Relaxed structures: amorphous Hf67Ti27Nb6 oxide

A learned potential made each cell by melting and quenching, and DFT then relaxed it at 0 K.

A cell of the glass, with its volume free (Hf22Nb2O67Ti9), relaxed in r2SCAN+rVV10:
100
Lattice="10.754 0 0 0 10.754 0 0 0 10.754" pbc="T T T"
O 5.824 4.904 0.129
O 6.321 7.959 0.054
O 1.526 1.154 0.308
O 9.07 7.404 0.402
Hf 5.496 0.382 0.702
O 3.467 4.518 0.651
O 9.572 0.942 0.785
Ti 6.976 3.698 0.839
O 7.057 1.744 0.9
Hf 2.273 2.849 0.965
O 0.426 3.844 0.984
O 4.077 7.16 1.02
O 8.496 4.572 1.07
Hf 0.486 10.486 1.127
O 4.097 1.679 1.249
O 1.084 8.365 1.452
Hf 7.541 8.183 1.608
Ti 4.742 5.566 1.704
O 6.946 10.105 1.733
Ti 2.995 8.631 1.868
O 4.41 9.916 1.921
O 9.347 9.311 1.952
O 10.373 6.002 2.137
Hf 8.5 0.528 2.545
O 6.281 6.728 2.456
Ti 10.414 7.806 2.458
Hf 9.873 4.047 2.554
O 6.023 4.139 2.583
O 2.03 10.212 2.651
O 2.261 2.408 2.949
O 10.503 0.376 2.987
Hf 3.601 0.683 3.18
O 8.773 2.411 3.277
O 3.786 5.124 3.273
O 3.161 7.712 3.447
O 8.266 7.782 3.675
O 5.198 1.946 3.818
O 0.393 8.217 4.009
Ti 4.897 3.778 4.239
O 0.202 3.857 4.159
O 8.514 4.716 4.159
Hf 7.162 6.116 4.191
O 7.652 10.632 4.328
O 4.664 10.292 4.548
Hf 0.615 10.409 4.627
Ti 3.388 6.496 4.71
O 2.373 0.74 4.877
Hf 1.534 2.632 4.927
O 5.387 5.449 5.14
O 3.318 3.526 5.221
O 10.607 1.46 5.347
Hf 9.215 3.02 5.334
Hf 6.075 0.93 5.416
O 1.799 6.43 5.53
Hf 8.028 8.961 5.539
O 9.955 9.39 5.701
O 7.028 7.163 5.937
Ti 0.5 7.726 5.934
O 4.2 7.665 5.944
O 1.811 9.216 5.883
O 7.796 1.919 6.139
O 5.623 3.004 6.086
O 9.884 6.488 6.134
Hf 3.681 9.683 6.284
O 6.428 9.943 6.487
O 0.045 3.762 6.728
O 4.446 0.807 6.806
O 8.319 4.304 6.871
O 1.911 2.161 7.024
Hf 3.848 2.756 7.147
Hf 5.421 6.476 7.162
O 3.786 4.802 7.461
Ti 9.694 5.3 7.475
O 8.324 8.913 7.63
O 0.311 8.059 7.838
Hf 6.907 3.13 7.856
O 3.28 9.03 8.188
O 6.194 5.037 8.275
O 5.859 8.17 8.275
Ti 6.829 9.904 8.349
O 7.105 1.037 8.412
Nb 0.768 2.877 8.407
O 10.242 1.605 8.816
O 5.033 2.817 8.827
O 9.155 6.354 8.923
O 10.59 4.407 9.063
O 4.042 6.656 9.104
Hf 9.402 8.39 9.231
Hf 1.713 8.331 9.27
O 2.391 3.269 9.393
Hf 4.262 4.619 9.458
O 7.817 3.184 9.707
O 5.362 10.198 9.717
O 8.16 9.965 9.837
Hf 8.561 1.283 9.887
Nb 4.717 8.235 9.946
O 0.212 9.503 9.992
O 1.018 6.658 10.114
Hf 10.223 5.647 10.702
O 3.039 9.057 10.687

A cell of the glass, with its volume free (Hf22Nb2O67Ti9), relaxed in r2SCAN+rVV10:
100
Lattice="10.7832 0 0 0 10.7832 0 0 0 10.7832" pbc="T T T"
O 6.596 4.166 0.115
O 9.353 4.232 0.216
Hf 7.471 10.78 0.198
Hf 2.495 9.525 0.273
O 1.369 4.338 0.545
O 9.128 9.603 0.538
O 3.504 2.307 0.645
Hf 10.487 0.361 0.943
Ti 1.781 2.553 1.051
O 1.823 0.515 1.161
O 6.333 1.622 1.23
Hf 5.089 3.307 1.15
O 0.977 8.481 1.269
O 5.753 6.74 1.577
Ti 5.117 8.439 1.647
O 6.309 9.849 1.62
O 2.841 6.339 1.685
Ti 9.271 5.117 1.88
O 9.961 6.766 1.871
O 0.068 2.079 1.962
O 3.537 9.511 2.039
O 8.37 0.487 2.337
O 7.641 5.166 2.736
O 10.608 10.167 2.809
Ti 6.451 0.687 2.937
O 2.037 3.459 2.924
O 4.68 4.183 2.886
Ti 2.743 5.244 3.055
Hf 0.306 8.106 3.103
O 9.884 4.07 3.294
Hf 5.811 6.149 3.516
O 4.696 1.081 3.611
O 5.203 8.169 3.581
O 6.965 2.295 3.799
Hf 3.092 10.413 3.781
Ti 9.04 10.493 3.815
Hf 0.588 2.354 3.877
O 1.166 6.101 3.868
O 1.912 8.689 4.132
O 9.436 8.63 4.24
O 3.826 6.113 4.275
O 7.089 10.287 4.329
O 1.802 0.949 4.359
Hf 8.078 3.887 4.364
O 9.678 1.243 4.716
Hf 5.108 2.817 4.811
O 7.057 7.167 4.816
O 6.239 4.533 4.929
O 3.959 9.581 5.305
O 9.12 5.451 5.437
O 3.407 3.501 5.518
Hf 2.975 7.574 5.537
Hf 5.915 8.828 5.505
Hf 0.433 5.299 5.595
O 0.308 3.262 5.736
Hf 8.773 7.501 5.813
O 0.098 7.265 6.151
O 8.304 3.273 6.269
O 5.657 1.722 6.444
O 2.203 5.68 6.509
O 4.716 7.513 6.538
Hf 9.733 1.794 6.726
O 7.629 8.83 6.752
O 8.165 0.646 7.117
O 2.299 8.24 7.326
O 0.343 0.612 7.381
Nb 3.147 3.948 7.372
Ti 8.701 4.759 7.394
O 5.328 9.866 7.468
O 8.276 6.551 7.56
Nb 6.436 0.587 7.741
O 10.555 5.21 7.713
O 2.702 2.216 7.861
O 4.855 4.167 7.965
Ti 0.806 7.216 8.033
O 9.504 3.075 8.493
O 10.293 8.307 8.47
Hf 4.06 8.395 8.534
O 7.355 4.466 8.604
Ti 7.687 8.048 8.719
Hf 1.626 0.77 8.803
O 2.047 4.54 8.884
O 6.049 7.349 8.939
O 3.828 6.402 8.951
O 3.137 10.287 9.196
O 7.249 9.84 9.251
O 6.58 1.564 9.378
Hf 5.596 5.39 9.408
Hf 0.19 4.159 9.598
O 2.001 7.893 9.743
O 0.37 6.234 9.92
Hf 7.96 3.027 9.982
O 0.861 2.178 10.084
O 8.491 7.369 10.15
O 0.582 10.163 10.101
Hf 2.52 5.942 10.473
Hf 10.34 8.121 10.54
O 8.941 1.381 10.701
O 4.341 8.541 10.667
O 4.221 4.766 10.774

A cell of the glass, with its volume free (Hf23Nb2O69Ti9), relaxed in r2SCAN+rVV10:
103
Lattice="10.769 0 0 0 10.769 0 0 0 10.769" pbc="T T T"
O 5.46 0.532 0.238
Hf 6.643 5.326 0.209
Hf 6.645 2.284 0.268
Ti 10.034 3.284 0.3
O 0.719 9.516 0.27
O 8.788 1.669 0.362
O 2.805 7.175 0.572
Hf 1.908 0.725 0.699
O 9.891 5.174 0.775
O 5.188 8.791 0.888
O 0.95 3.44 1.053
Hf 1.219 5.643 1.092
O 7.908 6.713 1.143
O 8.017 10.052 1.256
O 5.21 6.031 1.421
O 9.825 8.321 1.386
O 7.313 4.029 1.664
Ti 4.21 7.427 1.656
O 10.689 0.326 1.865
Ti 6.026 10.373 1.908
O 6.828 1.301 2.082
O 2.24 9.906 2.222
Ti 0.43 9.168 2.359
Hf 8.84 1.04 2.457
O 2.58 1.943 2.539
O 9.726 2.924 2.476
O 1.103 7.318 2.509
O 2.563 5.083 2.57
Hf 8.193 8.224 2.612
Hf 8.809 4.835 2.8
O 4.513 10.716 2.985
O 0.146 5.107 3.118
O 6.484 9.026 3.118
Hf 1.056 3.24 3.185
O 3.556 7.727 3.451
O 9.266 9.767 3.627
Ti 4.077 1.706 3.723
O 5.548 2.647 3.751
O 8.794 6.717 3.859
Nb 1.924 6.217 4.019
Nb 2.978 9.538 3.972
O 8.16 1.394 4.28
O 1.083 9.28 4.261
O 8.287 4.214 4.592
O 0.315 2.271 4.762
O 1.734 4.387 4.907
O 3.264 0.286 5.012
O 3.407 2.629 5.209
O 0.554 6.873 5.182
Hf 6.939 2.839 5.324
O 3.28 6.233 5.492
Hf 8.867 10.679 5.458
Ti 9.457 6.206 5.688
O 5.508 4.429 5.783
O 2.861 8.757 5.979
O 5.641 1.261 6.083
Hf 3.51 4.341 6.215
Ti 0.624 3.204 6.299
O 10.616 10.44 6.297
Hf 0.793 8.606 6.387
O 7.61 9.55 6.495
O 10.369 4.887 6.615
O 7.866 6.307 6.585
O 8.028 1.401 6.678
O 9.666 7.87 6.716
Hf 3.705 1.211 6.797
O 5.776 7.449 7.039
O 1.774 1.664 7.162
Hf 3.831 7.391 7.178
O 10.177 2.315 7.285
O 7.435 3.74 7.252
Hf 6.278 5.382 7.419
Hf 6.62 0.25 7.623
O 1.842 4.23 7.585
O 4.144 2.928 7.745
O 4.234 5.478 7.939
O 1.565 7.044 7.898
Hf 7.825 7.969 7.893
Hf 0.337 0.657 8.114
O 4.591 10.755 8.088
O 1.157 9.553 8.239
Hf 8.528 2.639 8.463
Ti 0.651 5.478 8.562
O 9.155 0.334 8.778
O 9.604 6.094 8.877
O 6.63 9.364 8.89
O 3.794 8.175 9.009
O 6.847 1.606 9.1
O 6.94 6.362 9.213
O 10.327 3.629 9.361
Hf 3.438 3.689 9.457
O 9.005 8.532 9.608
Hf 1.899 8.398 9.789
Hf 4.859 9.734 9.855
O 7.838 3.795 10.042
O 1.935 5.005 9.963
O 0.404 1.033 10.125
O 2.891 2.092 10.34
O 0.508 6.967 10.371
O 2.952 10.147 10.385
O 5.228 3.809 10.462
Ti 9.41 6.931 10.491
Hf 9.571 10.313 10.639
